Relaxed crystal structures

MoAl2 (I4/mmm), relaxed in r2SCAN:
{"group": "I4/mmm", "cell": {"a": 3.215, "c": 8.799}, "sites": [["Mo", "2a", 0, 0, 0], ["Al", "4e", 0, 0, 0.3397]]}
